Relaxed structures from a DFT study of an O vacancy near the interface of HfO2/SiO2 on Si(110)

They can include metastable forms and reference structures, such as a clean host or a free molecule. Learned potentials proposed many of the starting structures, and made any amorphous part.

A periodic cell (H4Hf34O129Si122), relaxed in HSE06:
289
Lattice="10.8885 0 0 0 11.549 0 -0.6497 0.8591 35.8661" pbc="T T T"
Si 2.393 5.876 0.188
Si 8.014 6.026 0.31
Si 1.167 7.931 0.328
Si 6.711 8.005 0.285
Si 2.542 9.882 0.257
Si 6.76 3.987 0.374
Si 7.901 10.069 0.36
Si 6.499 0.411 0.543
Si 8.109 2.076 0.534
Si 2.587 2.164 0.49
Si 1.237 0.25 0.58
Si 1.104 3.966 0.563
Si 3.922 5.996 2.096
Si 5.3 7.942 2.201
Si 3.882 9.833 2.236
Si 5.347 4.1 2.292
Si 9.332 6.015 2.298
Si 10.716 7.952 2.295
Si 9.327 9.891 2.288
Si 5.176 0.24 2.416
Si 9.438 2.132 2.437
Si 3.927 2.212 2.399
Si 10.769 0.205 2.477
Si 10.689 4.092 2.466
Si 2.587 6.029 4.126
Si 6.655 4.111 4.242
Si 7.999 6.037 4.228
Si 1.184 7.933 4.218
Si 6.611 7.936 4.178
Si 2.563 9.836 4.213
Si 7.989 9.85 4.227
Si 1.242 0.226 4.34
Si 6.634 0.225 4.254
Si 2.535 2.199 4.288
Si 7.98 2.158 4.271
Si 1.203 4.132 4.321
Si 5.279 4.109 6.147
Si 3.91 6.028 6.105
Si 5.275 7.942 6.112
Si 3.928 9.863 6.141
Si 5.273 0.247 6.157
Si 10.715 0.241 6.201
Si 3.928 2.183 6.173
Si 9.361 2.177 6.19
Si 10.713 4.117 6.227
Si 9.351 6.037 6.153
Si 10.732 7.943 6.157
Si 9.353 9.86 6.16
Si 6.604 7.949 8.043
Si 1.214 0.25 8.085
Si 6.626 0.258 8.071
Si 2.564 2.186 8.089
Si 7.996 2.182 8.116
Si 1.203 4.106 8.14
Si 6.631 4.105 8.072
Si 2.568 6.022 8.071
Si 7.979 6.04 8.056
Si 1.22 7.96 8.065
Si 2.573 9.88 8.078
Si 7.973 9.867 8.08
Si 9.411 6.062 9.912
Si -0.18 0.241 9.957
Si 5.252 0.265 9.973
Si 3.881 2.197 10.036
Si 9.402 2.181 10.023
Si 5.29 4.095 10.006
Si 3.902 5.997 10.035
Si -0.142 7.982 9.972
Si 5.233 7.952 9.958
Si 3.895 9.892 10.043
Si 9.351 9.883 9.994
Si -0.171 4.132 10.06
Si 6.651 0.289 11.839
Si 6.845 4.111 11.789
Si 8.089 6.08 11.804
Si 6.695 7.949 11.777
Si 2.364 2.229 11.873
Si 1.243 7.934 11.873
Si 8.016 9.901 11.941
Si 1.11 11.797 11.887
Si 8.068 2.136 11.957
Si 2.533 6 11.991
Si 2.514 9.908 11.99
Si 1.02 4.129 12.104
Si 5.375 4.174 13.517
Si 5.154 0.497 13.6
Si 3.849 2.414 13.6
Si 5.373 8.062 13.669
Si 4.104 9.985 13.745
Si 4.062 6.066 13.799
Si 9.294 6.089 13.803
Si -0.081 7.897 13.771
Si 9.464 9.773 13.846
Si -0.185 11.822 13.84
Si 9.153 1.993 14.079
Si 10.425 4.064 14.088
H 5.882 0.725 14.849
H 8.314 6.274 14.91
O 6.351 8.377 14.946
O 0.951 0.552 15.028
O 3.313 2.852 15.127
O 5.654 4.032 15.181
O 0.831 8.018 15.16
O 3.525 5.541 15.299
O 8.758 9.338 15.281
O 8.216 1.554 15.394
O 3.885 9.802 15.373
O 0.287 4.282 15.562
Si 4.136 4.098 15.838
Si 7.275 9.252 15.928
O 6.883 10.82 16.104
Si 7.64 0.623 16.615
Si 0.915 8.699 16.611
Si 1.138 11.663 16.574
O 0.362 10.226 16.666
Si 3.448 9.972 16.893
O 2.691 11.398 16.965
Si -0.096 4.318 17.12
O 2.432 8.733 17.161
O 7.184 8.49 17.331
O 4.091 3.955 17.422
O 9.397 5.113 17.38
O 6.546 1.421 17.524
O 8.841 11.704 17.605
O -0.305 2.818 17.673
O 0.028 7.9 17.668
O 1.036 5.059 18
O 4.538 9.932 18.09
Si 0.634 1.632 18.236
O 7.062 5.808 18.615
Si 8.647 5.635 18.686
O 2.001 2.198 18.954
Si 6.546 1.765 19.111
O 8.997 7.23 19.064
Hf 6.88 7.866 19.143
Si 10.497 7.889 19.208
Hf 3.67 3.658 19.316
O 7.353 3.114 19.37
Hf 9.143 11.059 19.447
O -0.036 0.875 19.559
Si 1.214 5.386 19.593
O 4.801 7.876 19.635
Si 4.253 9.453 19.631
O 5.04 2.021 19.749
O 2.795 5.467 19.82
O 7.284 0.548 19.934
O 10.389 9.333 19.931
O 7.74 9.555 19.851
O 0.539 6.823 19.977
O 8.996 4.935 20.103
O 2.76 9.754 20.114
O 0.544 4.2 20.462
O 5.021 4.751 20.482
Hf 6.992 4.507 20.733
O 5.255 10.087 20.725
Hf 1.607 1.43 21.028
O 6.716 6.676 20.993
O 3.002 2.905 21.104
Hf 4.504 6.611 21.405
O 9.063 11.236 21.476
Hf 6.932 10.727 21.578
O 3.169 11.995 21.765
Hf 10.095 4.591 21.921
Hf 4.584 2.057 21.963
O 3.101 7.926 22.004
O 0.729 11.155 21.967
O 6.383 3.024 22.066
O 9.549 7.408 22.084
Hf 2.494 9.961 22.116
Hf 10.004 9.386 22.201
O 8.079 4.983 22.522
O 7.8 9.174 22.573
O 5.661 11.964 22.61
O 9.443 2.825 22.705
O 1.013 2.11 22.801
O 3.415 5.541 22.773
Hf 7.744 7.086 22.796
O 0.538 5.502 22.944
O 0.958 8.737 22.911
O 5.614 7.357 23.082
Hf 10.152 0.824 23.22
Hf 1.788 6.935 23.424
Hf 7.575 2.844 23.748
O 3.756 2.851 23.704
O 3.784 9.978 23.742
O 8.23 0.907 23.85
O 9.8 10.442 23.864
O 5.974 4.64 24.451
Hf 4.012 4.799 24.515
Hf 4.88 8.448 24.602
O 6.279 10.079 24.615
Hf 4.963 11.63 24.559
Hf 1.907 2.258 24.713
O 8.332 6.681 24.74
O 6.059 1.816 24.799
O 3.332 7.069 24.814
O 0.199 1.107 24.992
O 3.126 0.742 25.238
O 2.088 4.24 25.248
O 0.684 6.76 25.337
Hf 8.277 10.501 25.385
O 7.945 3.473 25.639
Hf 7.146 5.405 26.002
O 5.862 7.046 25.985
O 9.681 9.163 25.978
Hf 9.797 7.29 26.104
O 8.901 11.985 26.448
O 3.893 5.377 26.64
O 4.501 9.191 26.57
O 5.232 11.768 26.621
Hf 6.436 2.307 26.74
Hf 1.755 5.643 26.782
O 1.596 2.022 26.868
Hf -0.1 12.044 27.039
O 7.355 9.841 27.063
O 4.408 2.531 27.203
O 8.584 6.1 27.314
Hf 3.243 0.771 27.395
O 6.233 4.237 27.404
Hf 4.451 7.304 27.443
O 1.732 10.804 27.362
O 0.145 4.655 27.562
O 2.437 7.51 27.59
Hf 5.703 10.179 27.894
O -0.136 7.399 27.973
Hf 1.115 9.013 28.265
Hf 4.399 4.16 28.419
O 6.835 1.571 28.497
O -0.429 1.742 28.463
O 2.459 4.526 28.456
O -0.489 10.443 28.487
Hf 1.034 3.026 28.686
O 5.326 8.478 28.917
Hf 9.768 5.656 28.973
O 4.901 6.039 29.017
O 4.279 11.408 29
O 2.625 1.807 29.25
O 8.256 4.599 29.719
O 8.059 11.262 29.694
Si 9.535 10.635 29.855
Si 7.314 1.123 29.962
O 0.196 4.323 30.127
O 1.75 8.942 30.068
O 4.669 3.272 30.324
O 9.283 9.167 30.378
Hf 4.097 1.115 30.572
O 8.328 2.172 30.623
O 9.718 6.723 30.641
Hf 5.359 7.213 30.619
O 6.021 0.884 30.89
O -0.455 11.498 30.877
O 7.221 7.58 31.002
Si 8.169 3.723 31.062
Si 8.785 7.896 31.209
O 3.993 8.379 31.375
Si 2.401 8.481 31.493
O 0.435 2.315 31.656
Si 0.051 3.895 31.701
Si 5.19 4.036 31.713
O 4.845 5.585 31.689
O 6.786 3.882 31.869
O 1.788 7.045 31.921
Si -0.217 0.901 32.142
O 9.386 4.068 32.097
O 3.29 11.782 32.125
O 1.09 4.668 32.663
O 2.007 9.516 32.654
O 4.426 3.13 32.84
O 8.965 8.301 32.765
O 9.291 1.12 32.949
Si 2.283 11.028 33.14
O 0.861 11.781 33.122
Si 1.28 6.201 33.188
O -0.186 6.625 33.684
Si 9.574 7.68 34.099
Si 8.968 1.174 34.523
Si 4.358 3.093 34.466
O 2.262 6.42 34.481
O 2.744 10.939 34.704
O 8.152 2.516 34.942
O 8.423 6.899 34.919
O 8.179 11.359 34.923
O 5.037 1.727 35.024
O 2.818 3.104 34.955
O 5.12 4.44 34.972
O -0.632 8.843 34.997
H 5.163 8.838 34.959
O -0.506 1.277 35.256
H -0.491 4.647 35.294

A periodic cell (H8Hf68O259Si244, charge +2), relaxed in HSE06:
579
Lattice="10.8885 11.549 0 -10.8885 11.549 0 -0.6497 0.8591 35.8661" pbc="T T T"
Si 2.392 5.857 0.192
Si 2.4 17.386 0.192
Si -2.877 6.01 0.261
Si 1.173 7.911 0.337
Si -4.187 7.982 0.278
Si 6.7 7.98 0.276
Si -8.342 9.85 0.263
Si 2.53 9.867 0.259
Si -4.128 15.51 0.347
Si 6.765 15.507 0.341
Si -2.879 17.556 0.27
Si 1.185 19.443 0.331
Si -2.986 10.036 0.362
Si 7.903 10.033 0.353
Si -4.385 11.925 0.549
Si 6.505 11.924 0.544
Si -2.785 13.601 0.537
Si 8.109 13.596 0.525
Si -8.302 13.68 0.473
Si 2.583 13.678 0.493
Si 1.109 3.94 0.552
Si -9.651 11.765 0.571
Si 1.221 11.774 0.578
Si 1.105 15.481 0.562
Si 3.923 5.969 2.087
Si 3.929 17.51 2.092
Si -5.589 7.91 2.199
Si 5.296 7.915 2.195
Si -7.003 9.8 2.235
Si 3.883 9.807 2.226
Si -1.559 5.981 2.26
Si -0.178 7.921 2.29
Si -1.567 9.857 2.287
Si -5.543 15.623 2.268
Si 5.356 15.619 2.27
Si -1.562 17.534 2.268
Si -0.172 19.467 2.285
Si -1.56 21.405 2.278
Si -1.454 2.102 2.429
Si -5.716 11.759 2.416
Si 5.178 11.759 2.414
Si -6.962 13.732 2.381
Si -1.461 13.656 2.437
Si 3.933 13.731 2.392
Si -0.125 0.174 2.458
Si -0.2 4.061 2.453
Si -0.138 11.727 2.467
Si -0.205 15.613 2.458
Si 2.582 5.997 4.11
Si 2.588 17.545 4.119
Si -2.888 6.002 4.2
Si -4.277 7.899 4.173
Si 1.181 7.901 4.209
Si 6.606 7.907 4.171
Si -8.329 9.802 4.204
Si -2.908 9.818 4.22
Si 2.557 9.806 4.198
Si 7.986 9.818 4.215
Si -4.24 15.632 4.221
Si 6.654 15.627 4.226
Si -2.895 17.557 4.203
Si 1.184 19.447 4.208
Si 1.201 4.099 4.311
Si -9.646 11.743 4.313
Si -4.26 11.742 4.255
Si 1.239 11.746 4.319
Si 6.634 11.744 4.251
Si -8.355 13.717 4.269
Si -2.922 13.678 4.263
Si 2.534 13.718 4.276
Si 7.977 13.676 4.263
Si 1.202 15.651 4.308
Si -1.536 5.999 6.129
Si 3.905 5.994 6.083
Si -5.613 7.903 6.109
Si -0.163 7.909 6.142
Si 5.263 7.911 6.104
Si -6.962 9.823 6.132
Si -1.539 9.827 6.144
Si 3.918 9.834 6.13
Si 5.265 11.765 6.15
Si -5.616 15.625 6.127
Si 5.275 15.624 6.132
Si 3.909 17.542 6.1
Si -1.543 17.553 6.131
Si -0.16 19.454 6.143
Si -1.536 21.372 6.144
Si -1.529 2.142 6.18
Si -0.175 4.079 6.22
Si -5.622 11.76 6.158
Si -0.181 11.758 6.178
Si 10.711 11.755 6.166
Si -6.965 13.697 6.157
Si -1.532 13.693 6.169
Si 3.917 13.702 6.169
Si -0.181 15.634 6.207
Si -2.903 5.998 8.035
Si 2.556 5.989 8.037
Si -4.276 7.909 8.038
Si 1.213 7.928 8.047
Si 6.595 7.916 8.033
Si -9.678 11.758 8.039
Si -4.259 15.618 8.048
Si -2.921 17.558 8.031
Si 1.2 4.067 8.138
Si -8.323 9.837 8.062
Si -2.915 9.832 8.065
Si 7.966 9.828 8.06
Si 2.558 9.853 8.065
Si -4.265 11.768 8.074
Si 1.196 11.77 8.067
Si 6.625 11.772 8.057
Si -8.329 13.694 8.071
Si -2.897 13.696 8.089
Si 2.544 13.704 8.086
Si 7.991 13.699 8.105
Si 1.183 15.631 8.125
Si 6.628 15.618 8.055
Si 2.566 17.534 8.067
Si 1.214 19.467 8.053
Si -1.474 6.014 9.895
Si 5.216 7.923 9.946
Si -0.196 11.762 9.942
Si -1.531 17.604 9.916
Si -0.208 23.298 9.882
Si -1.492 2.147 10.013
Si 3.899 5.96 9.981
Si -5.651 7.909 9.952
Si -0.147 7.943 9.954
Si -6.998 9.841 10.024
Si -1.541 9.842 9.978
Si 3.892 9.86 10.021
Si -5.639 11.76 9.983
Si 5.261 11.777 9.964
Si -7.004 13.699 10.014
Si -1.501 13.707 9.997
Si 3.879 13.699 10.022
Si -5.616 15.609 9.969
Si 5.285 15.59 9.99
Si -0.202 15.673 10.04
Si 3.912 17.507 10.027
Si -0.153 19.492 9.957
Si -1.555 21.384 9.977
Si -0.159 4.085 10.076
Si -2.842 6 11.752
Si -4.214 7.893 11.792
Si 1.263 7.874 11.836
Si 6.563 7.982 11.849
Si -9.785 11.752 11.77
Si 1.15 11.753 11.836
Si 6.67 11.804 11.829
Si 6.834 15.578 11.774
Si -4.099 15.659 11.774
Si -2.902 17.658 11.794
Si 2.542 5.949 11.921
Si -2.861 9.814 11.934
Si 8.001 9.852 11.935
Si -4.245 11.759 11.863
Si -8.5 13.714 11.86
Si -2.907 13.67 11.876
Si 2.387 13.749 11.878
Si 1.233 19.444 11.862
Si -8.391 9.872 11.957
Si 2.522 9.869 11.972
Si 8.109 13.632 11.982
Si 1.068 15.671 12.029
Si 2.57 17.539 11.996
Si 1.047 4.072 12.129
Si -5.554 15.719 13.519
Si 5.397 15.709 13.53
Si 5.184 12.046 13.587
Si -7.022 13.897 13.609
Si 3.867 13.956 13.618
Si -1.659 5.932 13.739
Si -0.067 7.634 13.707
Si -5.53 8.075 13.697
Si -6.843 9.961 13.745
Si -0.25 11.744 13.69
Si -5.696 11.975 13.674
Si -1.632 17.602 13.738
Si -0.138 23.254 13.731
Si 4.01 6.069 13.759
Si 5.2 8.142 13.782
Si -1.365 9.576 13.799
Si 4.088 17.595 13.841
Si -0.084 19.377 13.766
Si -1.445 21.25 13.842
Si 3.944 10.115 13.858
Si -1.66 13.551 13.851
Si -0.446 15.606 13.913
Si -1.649 1.908 14.111
Si -0.434 3.983 14.149
O -9.681 11.817 14.734
H 5.923 12.285 14.829
H -2.608 6.183 14.861
H -4.936 12.049 14.941
H -2.556 17.714 14.903
O 6.209 8.422 15.045
O -4.609 8.547 14.979
O 0.781 7.368 15.147
O 0.605 12.179 15.097
O -7.63 14.353 15.107
O 3.39 5.518 15.214
O -2.086 9.031 15.202
O 3.356 14.361 15.168
O 5.695 15.546 15.192
O -5.323 15.595 15.2
O 0.863 19.407 15.152
O -2.372 13.129 15.346
O 3.559 17.046 15.339
O -2.217 20.869 15.264
O -7.094 9.765 15.38
O 3.41 10.409 15.416
O 8.298 13.055 15.436
O 0.223 15.82 15.435
O 0.222 4.215 15.674
O 0.404 9.76 15.793
Si -6.874 15.656 15.783
Si 4.187 15.606 15.87
Si -3.504 9.158 15.955
Si 7.207 9.294 15.95
O 6.853 10.863 16.148
O -3.478 10.798 16.214
Si -9.641 11.523 16.307
Si 0.93 8.353 16.398
Si 0.494 11.245 16.38
Si -2.509 12.039 16.503
O 0.423 21.688 16.494
Si 0.967 20.165 16.56
Si 7.682 12.167 16.658
Si -7.429 9.913 16.931
Si 3.012 10.132 16.942
O 2.423 8.609 16.969
O -8.203 11.339 17.014
Si -0.114 15.983 16.968
O -10.353 12.705 17.084
Si -0.078 4.517 17.219
O -0.981 11.546 17.16
O 2.446 20.218 17.22
O -3.736 8.399 17.343
O -1.504 16.754 17.331
O -1.4 5.445 17.419
O 7.106 8.567 17.378
O 1.792 11.206 17.35
O -6.974 15.58 17.367
O 4.177 15.471 17.465
O 6.655 13.017 17.599
O 0.012 8.106 17.686
O 8.853 11.626 17.651
O -0.219 14.513 17.686
O 0.029 19.466 17.65
O 1.059 16.767 17.774
O -3.034 12.651 17.917
O 1.145 5.274 17.975
O -0.37 3.197 18.108
O -6.317 9.934 18.11
O 4.186 10.212 18.051
Si 0.549 1.937 18.473
Si -2.267 17.293 18.626
O -3.851 17.451 18.603
Si -2.141 5.854 18.774
O -3.726 5.975 18.76
O -5.62 13.51 18.952
O -1.913 18.874 19.027
Si -4.032 13.355 19.067
O -8.862 13.807 19.082
O 2.081 13.958 19.081
Si 0.502 14.263 19.093
O -1.798 7.429 19.245
Si 6.674 13.378 19.178
Hf -7.023 14.98 19.207
Hf -4.057 19.526 19.181
Si -0.394 19.462 19.177
Si -0.277 8.085 19.258
Hf -3.877 8.158 19.27
O -2.754 9.864 19.308
O -3.398 14.788 19.297
Hf -1.663 11.38 19.431
O 7.431 14.759 19.418
Hf 3.851 15.25 19.383
Si 1.255 16.993 19.367
Hf 9.252 11.099 19.48
Si 1.351 5.547 19.574
O 4.731 8.055 19.553
Si 4.215 9.646 19.588
O -0.028 1.005 19.706
O -6.059 7.93 19.728
Si -6.373 9.562 19.712
O 5.175 13.593 19.844
O 2.774 16.951 19.751
O 2.925 5.62 19.851
O 7.839 9.598 19.855
O -0.093 12.999 19.912
O 0.49 18.311 19.919
O 0.676 6.985 19.959
O -0.283 9.499 20.034
O 7.461 12.187 20.008
O 0.43 15.672 20.049
O -0.406 20.865 19.974
O -1.746 5.04 20.125
O -1.9 16.623 20.066
O -3.477 12.33 20.22
O 2.798 9.971 20.253
O -5.85 16.252 20.287
O -7.696 10.124 20.415
O 0.741 4.348 20.463
O -4.982 9.968 20.461
O 5.383 10.244 20.529
O 5.125 16.446 20.522
Hf -3.936 16.142 20.645
Hf -3.766 4.644 20.741
O -4.325 18.258 20.978
O -4.027 6.822 21.052
O -7.458 14.161 21.061
Hf 4.276 6.546 21.173
Hf -9.12 12.929 21.172
Hf 1.836 12.93 21.166
O 3.173 14.461 21.194
O -1.594 11.313 21.418
Hf -6.191 6.731 21.494
Hf 7.016 10.746 21.548
O 9.142 11.179 21.536
Hf -3.69 11.021 21.826
Hf -0.646 4.483 21.906
Hf -0.87 16.522 21.881
O 3.035 7.941 21.951
O -10.076 11.151 21.986
O 3.344 12.017 22.046
O -4.58 14.605 21.958
O 0.846 11.218 22.07
Hf 4.748 13.667 22.092
O 6.494 14.691 22.118
O -1.343 18.726 22.105
O 3.215 19.547 22.074
Hf -0.722 9.502 22.22
Hf -0.859 20.846 22.223
O -1.088 7.53 22.266
O -2.925 9.222 22.318
Hf -8.322 9.995 22.335
Hf 2.57 9.976 22.261
O -7.757 12.063 22.394
O -2.619 5.079 22.515
Hf -6.249 13.602 22.507
O -2.932 16.559 22.487
O -3.01 20.656 22.514
O 5.827 11.974 22.633
O 0.803 17.05 22.627
O 1.016 2.239 22.75
O -1.444 2.757 22.685
O 3.423 5.581 22.748
O -5.307 11.781 22.668
Hf -2.933 7.153 22.799
O 1.102 13.704 22.802
O -1.322 14.698 22.796
O 3.578 17.143 22.804
Hf -3.289 18.645 22.818
O 0.99 20.231 22.913
O 0.561 5.463 23.001
O 1.049 8.861 23.128
O -5.098 7.395 23.159
O 5.632 7.438 23.167
Hf 10.198 12.348 23.213
Hf -0.714 12.532 23.157
O -2.781 12.645 23.24
Hf 1.763 6.964 23.441
Hf 1.917 18.462 23.408
Hf -3.283 14.594 23.587
O 3.875 9.967 23.825
O -1.196 10.62 23.847
Hf 7.658 14.367 23.791
O 3.823 14.456 23.782
O 8.318 12.426 23.938
O -7.252 14.604 23.878
O -1.027 21.932 23.857
O -7.046 9.893 23.952
O -4.941 16.253 24.42
O 6.044 16.225 24.494
O -4.417 10.005 24.613
O 6.364 10.075 24.635
Hf 5.035 11.622 24.579
O -4.969 13.397 24.579
Hf 4.085 16.384 24.576
Hf -6.899 16.532 24.593
Hf -5.864 8.365 24.709
Hf 4.95 8.458 24.695
Hf -5.862 11.484 24.685
Hf 1.969 13.844 24.739
O -2.555 18.22 24.709
O -2.536 6.809 24.801
O 3.339 7.1 24.79
O 6.093 13.388 24.778
Hf -8.952 13.853 24.841
O 3.435 18.611 24.845
O -10.611 12.631 24.977
O 0.173 12.762 24.96
O 3.182 12.296 25.247
O 0.722 18.246 25.245
O -7.65 12.33 25.333
O 2.133 15.825 25.271
O 2.069 4.298 25.376
O 0.72 6.73 25.367
Hf 8.348 10.488 25.417
Hf -2.505 10.302 25.529
O -2.994 14.987 25.552
O -2.894 3.47 25.675
Hf -3.681 5.404 26.042
O -0.919 9.182 26.016
Hf -3.738 16.959 26.001
O -5.021 18.583 26.05
O -1.15 20.665 25.987
O -4.98 7.032 26.097
Hf -1.012 7.278 26.133
Hf -1.041 18.79 26.053
O -2.01 11.961 26.328
O 8.978 11.964 26.483
O 5.315 11.79 26.634
Hf -4.484 13.852 26.63
O 3.88 5.449 26.717
O 4.567 9.221 26.666
O -6.232 9.25 26.654
O -5.385 11.79 26.655
O 3.912 16.968 26.704
Hf 6.429 13.872 26.75
Hf 1.77 17.222 26.819
Hf 1.742 5.667 26.912
O -9.268 13.555 26.927
O 1.622 13.552 26.853
Hf -0.076 12.046 26.978
O 7.408 9.83 27.073
Hf -10.93 12.037 27.076
O -3.4 9.601 27.16
O -6.481 14.066 27.205
O 4.409 14.101 27.197
O -2.233 6.084 27.331
O -4.685 15.797 27.328
O -2.264 17.622 27.273
O -9.114 10.793 27.394
O 1.725 10.832 27.366
Hf 3.28 12.312 27.4
O 6.243 15.81 27.415
Hf -6.393 7.34 27.543
Hf 4.493 7.34 27.55
Hf -7.601 12.308 27.464
O 0.167 16.162 27.537
O 0.161 4.601 27.64
O 2.489 7.57 27.645
O 2.494 19.113 27.585
O -0.023 18.849 27.887
O -0.027 7.315 27.975
Hf -5.012 10.163 28.018
Hf 5.792 10.196 27.972
Hf 1.115 9.033 28.266
Hf 1.124 20.551 28.27
O -0.431 13.272 28.395
Hf -6.453 15.706 28.432
Hf 4.405 15.722 28.439
O -0.39 1.71 28.516
O 2.49 4.491 28.521
O -0.533 10.422 28.454
O 6.834 13.195 28.518
O -4.009 13.382 28.456
O 2.459 16.07 28.471
O -0.478 21.967 28.488
Hf 1.04 14.555 28.672
Hf 1.044 3.012 28.784
Hf -1.106 5.641 29.026
O -5.488 8.493 29.018
O 5.442 8.483 28.989
O -6.515 11.414 29.005
O 4.304 11.413 29
Hf -1.099 17.167 28.955
O -5.945 17.575 29.078
O 4.895 17.596 29.088
O 2.635 13.342 29.239
O -8.239 13.3 29.287
O -2.929 11.332 29.442
O 8.037 11.292 29.624
O -2.63 16.161 29.715
O -2.63 4.615 29.772
Si -1.485 10.632 29.759
Si -1.394 22.166 29.828
Si -3.565 12.777 29.868
Si 7.308 12.698 29.97
O 1.697 8.949 30.084
O 0.193 15.837 30.109
O 1.727 20.453 30.075
O 0.201 4.345 30.18
O -1.922 9.204 30.275
O -6.221 14.823 30.329
O 4.664 14.816 30.332
O -1.755 20.701 30.29
O -1.164 6.818 30.605
Hf -6.756 12.661 30.613
Hf 4.09 12.66 30.592
O -2.503 13.729 30.596
O 8.328 13.727 30.648
O -1.12 18.3 30.565
Hf -5.547 7.174 30.727
Hf 5.384 7.175 30.697
O -0.637 11.475 30.83
O -4.818 12.485 30.832
O 6.02 12.426 30.892
O -0.502 22.989 30.883
Si -2.729 3.723 31.106
Si -2.703 15.274 31.057
O -3.637 19.018 31.11
O -3.691 7.468 31.171
Si -2.149 7.925 31.217
Si -2.083 19.422 31.194
O 3.967 8.347 31.335
O -6.926 8.363 31.404
Si 2.377 8.444 31.489
Si 2.368 20 31.513
O 0.406 2.292 31.6
O 0.393 13.811 31.609
Si 0.042 3.875 31.744
Si 0.055 15.402 31.69
Si 5.168 15.55 31.745
Si -5.691 15.556 31.733
O -6.046 17.103 31.751
O 4.792 17.093 31.753
O 1.777 6.997 31.899
O -4.092 15.404 31.852
O 6.768 15.424 31.894
O 1.764 18.561 31.927
O -1.509 4.061 32.139
O -7.555 11.721 32.129
O 3.249 11.747 32.1
Si -11.117 12.421 32.124
Si -0.298 12.408 32.094
O -1.491 15.626 32.09
O 1.108 16.165 32.641
O 1.087 4.631 32.707
O -1.83 8.398 32.726
O 2.015 9.458 32.675
O -1.797 19.87 32.715
O 1.966 21.048 32.656
O -6.446 14.601 32.825
O 4.412 14.598 32.834
O 9.291 12.646 32.941
O -1.643 12.664 32.94
O 0.792 11.691 33.017
Si -8.599 11.003 33.14
Si 2.237 10.992 33.117
O -9.999 11.794 33.079
Si 1.269 6.183 33.193
Si 1.275 17.697 33.193
O -0.204 6.618 33.655
O -0.199 18.099 33.686
Si -1.305 7.707 34.072
Si -1.29 19.207 34.078
O 2.253 6.42 34.475
Si -1.921 12.697 34.524
Si 8.971 12.684 34.52
Si -6.526 14.588 34.462
Si 4.349 14.583 34.469
O 2.26 17.925 34.477
O -8.149 10.915 34.7
O 2.685 10.959 34.681
O -2.502 6.943 34.839
O -2.704 11.332 34.927
O 8.177 11.322 34.909
O 8.164 14.029 34.938
O -8.069 14.61 34.934
O -5.76 15.942 34.939
O 5.121 15.936 34.943
O -2.5 18.472 34.852
H -5.74 8.825 34.954
O -0.616 8.834 34.999
H 5.149 8.822 34.951
O -5.848 13.225 35.023
O 5.034 13.221 35.023
O -2.725 14.04 34.954
O 2.81 14.607 34.952
O -0.599 20.349 34.987
O -0.492 1.221 35.229
O -0.48 12.787 35.209
H -0.489 4.636 35.281
H -0.485 16.158 35.289
